Relaxed surfaces of PtBi2Se2 (P1)

Miller indices refer to the conventional cell with roughly a = 6.4 Å, b = 12.4 Å, c = 6.4 Å, alpha = 92.2°, beta = 90.0°, gamma = 91.2°. A slab's termination, or an adsorbate's site, needn't be the most stable one. Unless it was free, the lattice is the bulk crystal's, which may come from another functional.

A (010) slab (8 Bi, 4 Pt and 8 Se atoms), relaxed in r2SCAN with the first 10 atoms held:
20
Lattice="6.4819 0 0 0.0883 6.6595 0 0 0 25.2664" pbc="T T F"
Bi 1.973 3.551 10.583
Bi 6.303 0.057 10.827
Se 5.878 2.708 11.433
Se 3.843 6.096 11.392
Se 2.33 2.197 13.337
Se 0.83 5.562 13.254
Pt 6.481 3.106 13.964
Pt 3.179 6.485 13.956
Bi 3.971 3.939 14.719
Bi 5.603 0.605 14.762
Se 3.665 3.728 7.367
Bi 1.081 4.358 7.663
Se 0.877 0.451 7.796
Bi 3.24 1.406 8.847
Bi 2.393 0.327 16.645
Bi 0.75 3.641 16.633
Pt 3.364 2.847 17.196
Pt 6.343 6.17 17.209
Se 5.529 1.872 17.992
Se 4.154 5.189 17.982

A (010) slab (8 Bi, 4 Pt and 8 Se atoms), relaxed in r2SCAN with the first 9 atoms held:
20
Lattice="6.4819 0 0 0.0883 6.6595 0 0 0 25.2007" pbc="T T F"
Bi 0.741 3.882 10.496
Bi 2.408 0.529 10.559
Pt 3.262 3.1 11.252
Pt 6.405 6.391 11.257
Se 5.569 2.106 11.853
Se 4.109 5.475 12.012
Se 2.646 2.836 13.767
Se 0.481 6.252 13.995
Bi 0.099 3.553 14.413
Se 2.277 1.828 7.247
Se 0.919 5.16 7.245
Pt 0.112 2.817 8.034
Pt 3.083 6.166 8.053
Bi 5.629 0.291 8.588
Bi 3.985 3.624 8.602
Bi 2.837 0.277 15.116
Bi 1.325 2.188 17.067
Se 3.152 4.723 17.083
Se 5.249 1.124 17.237
Bi 5.681 5.171 17.568
